Relaxed crystal structures

ScHf3N5 (P63/mmc), relaxed in r2SCAN:
{"group": "P6_3/mmc", "cell": {"a": 3.531, "c": 22.469}, "sites": [["Sc", "2b", 0, 0, 0.25], ["Hf", "2a", 0, 0, 0], ["Hf", "4f", "1/3", "2/3", 0.135], ["N", "2c", "1/3", "2/3", 0.25], ["N", "4e", 0, 0, 0.1505], ["N", "4f", "1/3", "2/3", 0.0446]]}

ScHf3N5 (Cmcm), relaxed in r2SCAN:
{"group": "Cmcm", "cell": {"a": 3.089, "b": 10.392, "c": 13.238}, "sites": [["Sc", "4a", 0, 0, 0], ["Hf", "8f", 0, 0.2636, 0.1123], ["Hf", "4c", 0, 0.5135, 0.25], ["N", "4c", 0, 0.1579, 0.25], ["N", "8f", 0, 0.36, 0.5478], ["N", "8f", 0, 0.0961, 0.6497]]}

ScHf3N5 (Cm), relaxed in r2SCAN:
{"group": "Im", "cell": {"a": 7.442, "b": 4.281, "c": 7.272, "beta": 89.58}, "sites": [["Sc", "2a", 0.203, 0, 0.401], ["Hf", "2a", 0.7727, 0, 0.601], ["Hf", "2a", 0.5859, 0, 0.2206], ["Hf", "2a", 0.3953, 0, 0.7767], ["N", "2a", 0.4991, 0, 0.5028], ["N", "2a", 0.3201, 0, 0.1208], ["N", "2a", 0.6609, 0, 0.8747], ["N", "2a", 0.863, 0, 0.3219], ["N", "2a", 0.1139, 0, 0.6773]]}

ScHf3N5 (R-3m), relaxed in r2SCAN:
{"group": "R-3m", "cell": {"a": 6.395, "c": 77.63}, "sites": [["Hf", "3a", 0, 0, 0], ["Hf", "6c", 0, 0, 0.3237], ["Hf", "18h", 0.171, 0.829, 0.033], ["Sc", "6c", 0, 0, 0.3998], ["Sc", "18h", 0.8335, 0.1665, 0.0665], ["Hf", "18h", 0.496, 0.504, 0.0999], ["Hf", "6c", 0, 0, 0.2003], ["Hf", "6c", 0, 0, 0.1241], ["Hf", "6c", 0, 0, 0.4753], ["Hf", "9d", 0.5, 0, 0.5], ["N", "6c", 0, 0, 0.3511], ["N", "18h", 0.8451, 0.1549, 0.0173], ["N", "6c", 0, 0, 0.0499], ["N", "18h", 0.4918, 0.5082, 0.0499], ["N", "6c", 0, 0, 0.2502], ["N", "18h", 0.1748, 0.8252, 0.0831], ["N", "6c", 0, 0, 0.4483], ["N", "18h", 0.8215, 0.1785, 0.1158], ["N", "6c", 0, 0, 0.1511], ["N", "18h", 0.5101, 0.4899, 0.1505]]}

ScHf3N5 (P-1), relaxed in r2SCAN:
{"group": "P-1", "cell": {"a": 5.523, "b": 6.36, "c": 7.261, "alpha": 103.57, "beta": 73.36, "gamma": 107.98}, "sites": [["Sc", "2i", 0.7127, 0.4526, 0.5906], ["Hf", "2i", 0.5301, 0.7612, -0.0113], ["Hf", "2i", 0.3082, 0.0519, 0.4032], ["Hf", "2i", 0.0906, 0.3404, 0.8105], ["N", "2i", 0.0111, 0.2532, 0.5275], ["N", "2i", 0.5687, 0.357, 0.298], ["N", "2i", 0.5889, 0.8383, 0.3085], ["N", "2i", 0.2093, 0.4646, 0.0853], ["N", "2i", 0.2366, 0.941, 0.1195]]}

ScHf3N5 (P21/m), relaxed in r2SCAN:
{"group": "P2_1/m", "cell": {"a": 10.738, "b": 3.12, "c": 13.677, "beta": 112.72}, "sites": [["Hf", "2e", 0.9174, 0.75, 0.0587], ["Hf", "2e", 0.4202, 0.75, 0.067], ["Hf", "2e", 0.748, 0.25, 0.1799], ["Hf", "2e", 0.233, 0.75, 0.1877], ["Hf", "2e", 0.5626, 0.25, 0.3254], ["Hf", "2e", 0.0707, 0.75, 0.34], ["Sc", "2e", 0.3592, 0.25, 0.4462], ["Sc", "2e", 0.8541, 0.75, 0.4375], ["N", "2e", 0.7875, 0.25, 0.006], ["N", "2e", 0.0827, 0.25, 0.1013], ["N", "2e", 0.6134, 0.75, 0.0597], ["N", "2e", 0.8927, 0.75, 0.2047], ["N", "2e", 0.3891, 0.25, 0.1742], ["N", "2e", 0.19, 0.25, 0.3003], ["N", "2e", 0.6705, 0.75, 0.2765], ["N", "2e", 0.9806, 0.25, 0.4025], ["N", "2e", 0.4701, 0.75, 0.39], ["N", "2e", 0.7441, 0.25, 0.4909]]}

ScHf3N5 (Pbam), relaxed in r2SCAN:
{"group": "Pbam", "cell": {"a": 10.42, "b": 13.288, "c": 3.118}, "sites": [["Hf", "2a", 0, 0, 0], ["Hf", "2d", 0, 0.5, 0.5], ["Hf", "4g", -0.0198, 0.281, 0], ["Hf", "4h", 0.2262, 0.1201, 0.5], ["Sc", "4g", 0.2519, 0.3742, 0], ["N", "4h", 0.3599, 0.4668, 0.5], ["N", "4h", 0.3466, 0.2561, 0.5], ["N", "4h", 0.0975, 0.3555, 0.5], ["N", "4g", 0.0963, 0.1493, 0], ["N", "4g", 0.3717, 0.0611, 0]]}

ScHf3N5 (Cm), relaxed in r2SCAN:
{"group": "Im", "cell": {"a": 8.004, "b": 3.196, "c": 9.268, "beta": 103.83}, "sites": [["Sc", "2a", 0.2, 0, 0.6], ["Hf", "2a", 0.4029, 0, 0.2396], ["Hf", "2a", 0.7873, 0, 0.4233], ["Hf", "2a", 0.5796, 0, 0.7875], ["N", "2a", 0.8787, 0, 0.2135], ["N", "2a", 0.1075, 0, 0.8203], ["N", "2a", 0.7435, 0, 0.638], ["N", "2a", 0.2415, 0, 0.386], ["N", "2a", 0.4861, 0, 0.0101]]}

ScHf3N5 (P-1), relaxed in r2SCAN:
{"group": "P-1", "cell": {"a": 5.582, "b": 6.39, "c": 6.992, "alpha": 76.81, "beta": 94.3, "gamma": 73.26}, "sites": [["Sc", "2i", 0.2915, 0.147, 0.1168], ["Hf", "2i", 0.2974, 0.6492, 0.1198], ["Hf", "2i", 0.1414, 0.0425, 0.684], ["Hf", "2i", 0.1336, 0.5451, 0.6883], ["N", "2i", 0.5837, 0.3123, 0.1875], ["N", "2i", 0.5795, 0.8019, 0.1909], ["N", "2i", 0.8757, 0.3739, 0.6257], ["N", "2i", 0.878, 0.8756, 0.624], ["N", "1a", 0, 0, 0], ["N", "1c", 0, 0.5, 0]]}

ScHf3N5 (P-1), relaxed in r2SCAN+rVV10:
{"group": "P-1", "cell": {"a": 5.567, "b": 6.376, "c": 6.978, "alpha": 76.82, "beta": 94.3, "gamma": 73.26}, "sites": [["Sc", "2i", 0.2916, 0.147, 0.1168], ["Hf", "2i", 0.2969, 0.6493, 0.1197], ["Hf", "2i", 0.142, 0.0424, 0.684], ["Hf", "2i", 0.1341, 0.545, 0.6881], ["N", "2i", 0.5835, 0.3121, 0.1878], ["N", "2i", 0.5796, 0.8021, 0.1912], ["N", "2i", 0.8749, 0.3742, 0.6254], ["N", "2i", 0.8771, 0.8759, 0.624], ["N", "1a", 0, 0, 0], ["N", "1c", 0, 0.5, 0]]}

ScHf3N5 (Cmcm), relaxed in r2SCAN+rVV10:
{"group": "Cmcm", "cell": {"a": 3.084, "b": 10.371, "c": 13.19}, "sites": [["Sc", "4a", 0, 0, 0], ["Hf", "8f", 0, 0.264, 0.1123], ["Hf", "4c", 0, 0.5141, 0.25], ["N", "4c", 0, 0.1585, 0.25], ["N", "8f", 0, 0.3602, 0.5481], ["N", "8f", 0, 0.0958, 0.6498]]}

ScHf3N5 (P-1), relaxed in r2SCAN:
{"group": "P-1", "cell": {"a": 5.584, "b": 6.393, "c": 6.991, "alpha": 103.23, "beta": 94.28, "gamma": 106.7}, "sites": [["Sc", "2i", 0.2089, 0.3982, 0.383], ["Hf", "2i", 0.2023, 0.894, 0.3803], ["Hf", "2i", 0.359, 0.791, 0.8131], ["Hf", "2i", 0.3656, 0.2962, 0.8147], ["N", "2i", 0.0812, 0.4386, 0.691], ["N", "2i", 0.0824, 0.9468, 0.6874], ["N", "2i", 0.3734, 0.8766, 0.1246], ["N", "2i", 0.3806, 0.374, 0.1251], ["N", "2i", 0.4961, 0.7551, 0.4995]]}
